Relaxed surfaces of FeNiSi4 (P4/mmm)

Miller indices refer to the conventional cell with roughly a = 3.8 Å, c = 5.3 Å. A slab's termination, or an adsorbate's site, needn't be the most stable one. Unless it was free, the lattice is the bulk crystal's, which may come from another functional.

A (101) slab (3 Fe, 3 Ni and 12 Si atoms), relaxed in RPBE:
18
Lattice="3.8332 0 0 0 6.6497 0 0 0 22.01" pbc="T T F"
Si 1.917 3.39 7.179
Si 0 6.626 7.172
Fe 0 4.44 7.819
Ni 1.917 1.133 7.857
Si 1.917 5.544 8.646
Si 0 2.256 8.664
Si 0 4.412 10.143
Si 1.917 1.148 10.233
Fe 0 2.231 11.005
Ni 1.917 5.555 11.005
Si 1.917 3.313 11.777
Si 0 0.049 11.867
Si 0 2.205 13.346
Si 1.917 5.567 13.364
Fe 0 0.022 14.191
Ni 1.917 3.328 14.153
Si 1.917 1.071 14.831
Si 0 4.485 14.838

A (101) slab with H added as an adsorbate (6 Fe, 1 H, 6 Ni and 24 Si atoms), relaxed in RPBE with the first 20 atoms held:
37
Lattice="-7.6663 0 0 -3.8332 -6.6497 0 0 0 22.01" pbc="T T F"
Si -5.75 -3.26 5.929
Si -1.917 -3.26 5.929
Si -7.666 -0.024 5.922
Si -3.833 -0.024 5.922
Ni -9.583 -5.517 6.607
Ni -5.75 -5.517 6.607
Fe -7.666 -2.21 6.569
Fe -3.833 -2.21 6.569
Si -7.666 -4.393 7.414
Si -3.833 -4.393 7.414
Si -5.75 -1.106 7.396
Si -1.917 -1.106 7.396
Si -7.666 -2.238 8.893
Si -3.833 -2.238 8.893
Si -9.583 -5.501 8.983
Si -5.75 -5.501 8.983
Fe -7.666 -4.419 9.755
Fe -3.833 -4.419 9.755
Ni -5.75 -1.094 9.755
Ni -1.917 -1.094 9.755
Si -9.583 -3.337 10.521
Si -5.751 -3.337 10.523
Si -7.664 -6.606 10.603
Si -3.831 -6.605 10.622
Si -3.826 -4.45 12.093
Si -7.681 -4.44 12.067
Si -5.762 -1.077 12.116
Si -1.905 -1.08 12.112
Fe -7.653 -6.629 12.933
Ni -5.742 -3.331 12.906
Ni -1.918 -3.32 12.912
Fe -3.83 -6.635 13.023
Si -9.548 -5.579 13.561
Si -5.782 -5.542 13.558
Si -7.651 -2.199 13.567
Si -3.836 -2.16 13.559
H -4.466 -6.194 14.455

A (101) slab with H added as an adsorbate (6 Fe, 1 H, 6 Ni and 24 Si atoms), relaxed in RPBE with the first 20 atoms held:
37
Lattice="-7.6663 0 0 -3.8332 -6.6497 0 0 0 22.01" pbc="T T F"
Si -5.75 -3.26 5.929
Si -1.917 -3.26 5.929
Si -7.666 -0.024 5.922
Si -3.833 -0.024 5.922
Ni -9.583 -5.517 6.607
Ni -5.75 -5.517 6.607
Fe -7.666 -2.21 6.569
Fe -3.833 -2.21 6.569
Si -7.666 -4.393 7.414
Si -3.833 -4.393 7.414
Si -5.75 -1.106 7.396
Si -1.917 -1.106 7.396
Si -7.666 -2.238 8.893
Si -3.833 -2.238 8.893
Si -9.583 -5.501 8.983
Si -5.75 -5.501 8.983
Fe -7.666 -4.419 9.755
Fe -3.833 -4.419 9.755
Ni -5.75 -1.094 9.755
Ni -1.917 -1.094 9.755
Si -5.75 -3.346 10.526
Si -7.664 -6.601 10.59
Si -3.835 -6.601 10.59
Si -9.583 -3.335 10.556
Si -7.683 -4.445 12.09
Si -3.817 -4.445 12.09
Si -5.75 -1.105 12.084
Si -1.917 -1.111 12.121
Fe -11.481 -6.623 12.913
Fe -7.685 -6.623 12.913
Ni -5.75 -3.345 12.911
Ni -1.917 -3.307 13.039
Si -5.75 -5.621 13.516
Si -9.583 -5.616 13.64
Si -7.621 -2.13 13.566
Si -3.878 -2.13 13.566
H -9.583 -4.119 14.456

A (101) slab with S added as an adsorbate (6 Fe, 6 Ni, 1 S and 24 Si atoms), relaxed in RPBE with the first 20 atoms held:
37
Lattice="-7.6663 0 0 -3.8332 -6.6497 0 0 0 22.01" pbc="T T F"
Si -5.75 -3.26 5.929
Si -1.917 -3.26 5.929
Si -7.666 -0.024 5.922
Si -3.833 -0.024 5.922
Ni -9.583 -5.517 6.607
Ni -5.75 -5.517 6.607
Fe -7.666 -2.21 6.569
Fe -3.833 -2.21 6.569
Si -7.666 -4.393 7.414
Si -3.833 -4.393 7.414
Si -5.75 -1.106 7.396
Si -1.917 -1.106 7.396
Si -7.666 -2.238 8.893
Si -3.833 -2.238 8.893
Si -9.583 -5.501 8.983
Si -5.75 -5.501 8.983
Fe -7.666 -4.419 9.755
Fe -3.833 -4.419 9.755
Ni -5.75 -1.094 9.755
Ni -1.917 -1.094 9.755
Si -9.587 -3.337 10.422
Si -5.746 -3.336 10.419
Si -7.667 -6.618 10.579
Si -3.832 -6.607 10.642
Si -7.669 -4.502 12.048
Si -3.834 -4.486 12.107
Si -5.776 -1.056 12.112
Si -1.892 -1.055 12.107
Ni -5.756 -3.317 12.766
Ni -1.915 -3.319 12.77
Fe -3.832 -0.004 12.929
Fe -3.832 -6.615 13.149
Si -9.529 -5.509 13.526
Si -5.802 -5.504 13.516
Si -7.668 -2.297 13.492
Si -3.835 -2.192 13.47
S -7.687 -1.029 15.161

A (101) slab with S added as an adsorbate (6 Fe, 6 Ni, 1 S and 24 Si atoms), relaxed in RPBE with the first 20 atoms held:
37
Lattice="-7.6663 0 0 -3.8332 -6.6497 0 0 0 22.01" pbc="T T F"
Si -5.75 -3.26 5.929
Si -1.917 -3.26 5.929
Si -7.666 -0.024 5.922
Si -3.833 -0.024 5.922
Ni -9.583 -5.517 6.607
Ni -5.75 -5.517 6.607
Fe -7.666 -2.21 6.569
Fe -3.833 -2.21 6.569
Si -7.666 -4.393 7.414
Si -3.833 -4.393 7.414
Si -5.75 -1.106 7.396
Si -1.917 -1.106 7.396
Si -7.666 -2.238 8.893
Si -3.833 -2.238 8.893
Si -9.583 -5.501 8.983
Si -5.75 -5.501 8.983
Fe -7.666 -4.419 9.755
Fe -3.833 -4.419 9.755
Ni -5.75 -1.094 9.755
Ni -1.917 -1.094 9.755
Si -9.579 -3.325 10.488
Si -5.754 -3.325 10.488
Si -7.666 -6.626 10.595
Si -3.833 -6.596 10.649
Si -7.666 -4.512 12.075
Si -3.833 -4.433 12.063
Si -5.772 -1.048 12.121
Si -1.895 -1.048 12.121
Ni -9.545 -3.321 12.845
Ni -5.788 -3.321 12.845
Fe -3.833 -6.558 13.041
Fe -3.833 -0.088 12.96
Si -3.833 -2.27 13.434
Si -7.666 -2.144 13.547
Si -9.515 -5.483 13.706
Si -5.818 -5.483 13.706
S -7.666 -5.887 15.075

A (101) slab with S added as an adsorbate (6 Fe, 6 Ni, 1 S and 24 Si atoms), relaxed in RPBE with the first 20 atoms held:
37
Lattice="-7.6663 0 0 -3.8332 -6.6497 0 0 0 22.01" pbc="T T F"
Si -5.75 -3.26 5.929
Si -1.917 -3.26 5.929
Si -7.666 -0.024 5.922
Si -3.833 -0.024 5.922
Ni -9.583 -5.517 6.607
Ni -5.75 -5.517 6.607
Fe -7.666 -2.21 6.569
Fe -3.833 -2.21 6.569
Si -7.666 -4.393 7.414
Si -3.833 -4.393 7.414
Si -5.75 -1.106 7.396
Si -1.917 -1.106 7.396
Si -7.666 -2.238 8.893
Si -3.833 -2.238 8.893
Si -9.583 -5.501 8.983
Si -5.75 -5.501 8.983
Fe -7.666 -4.419 9.755
Fe -3.833 -4.419 9.755
Ni -5.75 -1.094 9.755
Ni -1.917 -1.094 9.755
Si -9.583 -3.351 10.537
Si -7.667 -6.597 10.607
Si -3.832 -6.597 10.607
Si -5.75 -3.33 10.586
Si -7.629 -4.406 12.106
Si -3.87 -4.406 12.106
Si -1.917 -1.08 12.092
Si -5.75 -1.046 12.077
Ni -9.583 -3.375 12.847
Fe -7.662 -6.616 12.927
Fe -3.838 -6.616 12.927
Ni -5.75 -3.24 13.048
Si -9.583 -5.645 13.565
Si -5.75 -5.584 13.588
Si -7.784 -2.108 13.756
Si -3.715 -2.108 13.756
S -1.917 -2.8 15.083
